Relaxed structures from a DFT study of N on O's site in amorphous In-Ga-Zn oxide (In:Ga:Zn = 3:2:1)

They can include metastable forms and reference structures, such as a clean host or a free molecule. Learned potentials proposed many of the starting structures, and made any amorphous part.

A periodic cell (Ga24In36NO101Zn12, charge -1), relaxed in HSE06:
174
Lattice="13.0718 0 0 0 13.0718 0 0 0 13.0718" pbc="T T T"
In 4.541 5.905 0.011
In 1.238 6.632 0.026
O 9.016 1.504 0.297
O 2.149 10.66 0.308
In 2.376 12.738 0.298
N 4.466 13.003 0.326
In 12.642 2.591 0.449
O 3.688 2.802 0.369
O 9.494 6.578 0.366
O 11.031 3.843 0.47
Ga 5.941 8.871 0.509
Ga 11.105 5.668 0.56
Zn 9.694 8.476 0.646
O 7.815 9.149 0.705
Zn 9.181 3.383 0.766
O 6.542 6.045 0.889
Ga 4.879 1.562 1.129
O 11.721 0.876 1.245
Ga 2.338 3.727 1.237
Ga 1.067 9.488 1.209
O 2.94 5.55 1.283
Ga 5.498 11.801 1.314
O 7.291 12.218 1.448
O 12.632 10.572 1.649
O 0.993 7.728 1.745
O 0.558 3.249 2.212
O 1.979 0.217 2.32
O 11.57 6.002 2.294
O 5.647 8.792 2.33
O 8.566 3.958 2.529
O 9.846 8.99 2.582
O 4.436 11.227 2.655
In 7.161 5.455 2.773
O 5.118 1.266 2.938
O 2.958 3.468 3.018
O 2.005 9.835 2.989
Ga 11.433 0.645 3.059
In 7.66 9.065 3.063
O 10.319 12.279 3.086
Zn 8.328 12.628 3.076
Ga 4.036 9.371 3.232
In 11.257 10.377 3.23
In 1.201 11.714 3.395
In 12.62 4.658 3.502
In 3.352 5.628 3.507
O 8.305 6.981 3.486
O 11.007 2.388 3.619
O 3.304 7.664 3.635
In 1.459 1.923 3.697
O 5.429 4.922 3.72
In 10.504 7.182 3.722
Ga 9.227 2.836 3.792
O 8.159 1.347 3.917
In 1.172 7.968 3.879
O 7.719 10.996 3.926
O 12.986 0.52 4.074
O 12.157 8.54 4.126
In 4.253 12.615 4.131
O 1.23 5.829 4.178
In 4.547 2.817 4.268
O 12.66 11.156 4.623
O 3.112 1.346 4.865
O 11.273 5.491 4.866
O 4.418 10.005 4.903
O 0.278 3.288 5.103
O 7.265 8.814 5.2
O 2.431 11.774 5.154
O 3.481 4.612 5.46
O 9.44 3.134 5.647
Zn 8.039 7.134 5.633
Ga 7.863 10.547 5.691
In 11.492 2.47 5.82
In 7.55 1.655 5.871
O 5.85 2.918 5.865
O 9.898 7.527 5.869
Zn 12.589 9.576 5.898
Zn 2.795 9.911 5.935
Ga 12.684 12.619 5.906
O 11.049 0.44 6.12
In 1.476 4.839 6.09
In 5.466 5.133 6.074
O 7.494 5.418 6.148
O 1.31 8.694 6.065
Zn 5.501 8.986 6.055
O 5.002 12.881 6.109
O 9.582 10.42 6.302
O 5.025 7.15 6.367
O 7.896 12.674 6.358
Ga 11.366 6.418 6.476
In 2.885 0.12 6.652
O 0.839 0.667 6.746
O 12.341 11.209 7.129
O 13.028 5.757 7.166
O 11.915 8.187 7.208
In 8.751 4.347 7.327
O 6.652 10.466 7.264
In 9.907 12.206 7.276
Ga 6.27 12.275 7.265
O 3.89 9.263 7.56
In 9.984 8.842 7.691
O 8 2.445 7.753
O 10.407 5.483 7.816
O 11.949 2.681 7.913
O 1.985 3.963 7.914
Ga 4.142 7.341 7.947
In 0.677 7.855 8.12
O 3.116 1.518 8.182
In 0.914 2.16 8.212
O 4.84 5.255 8.204
O 2.459 6.815 8.448
O 8.111 8.148 8.376
O 2.976 11.981 8.437
In 3.952 3.371 8.46
O 6.558 0.049 8.856
O 10.399 10.584 8.949
O 9.417 0.178 8.984
In 11.961 4.734 8.993
Ga 3.691 10.387 8.992
Ga 12.213 11.072 8.959
Ga 6.965 1.818 9.116
O 8.078 4.974 9.34
In 6.708 9.338 9.294
O 12.272 12.88 9.448
In 10.869 1.502 9.521
O 5.718 3.079 9.519
O 5.24 7.66 9.49
O 0.071 9.601 9.616
Ga 2.975 0.301 9.743
O 0.007 6.532 9.739
Zn 8.85 6.851 9.702
In 1.845 5.379 9.892
In 6.119 5.681 9.852
O 10.432 7.892 9.86
O 5.278 10.744 9.88
Zn 8.067 12.263 9.945
O 10.454 3.506 9.978
O 1.32 1.23 10.075
O 0.39 3.752 10.092
O 2.804 9.314 10.163
O 3.023 3.565 10.499
O 4.46 0.953 10.634
Ga 8.788 3.787 10.617
Zn 9.819 9.646 10.612
O 8.024 2.084 10.652
O 8.042 10.392 10.669
Zn 3.817 7.962 10.973
Ga 13.064 0.24 11.137
O 7.467 6.914 11.116
In 12.156 7.924 11.101
O 2.733 12.1 11.168
Ga 1.51 2.789 11.304
In 1.477 10.322 11.342
In 4.8 2.852 11.508
In 5.01 12.16 11.474
O 11.49 1.241 11.61
O 5.371 4.865 11.578
O 2.692 6.381 11.586
O 7.178 12.739 11.661
O 12.983 11.643 11.836
Ga 7.545 1.331 12.322
O 8.417 4.329 12.297
O 10.789 9.21 12.281
O 0.67 8.652 12.354
O 1.028 1.268 12.531
O 12.345 6.293 12.469
Ga 7.88 6.053 12.662
O 4.76 7.895 12.655
O 1.165 3.921 12.808
In 7.973 11.109 12.841
O 9.972 11.823 12.806
O 5.755 10.597 12.918
Ga 10.479 0.476 13.01
Zn 11.68 10.811 12.999
O 6.2 2.275 13.05
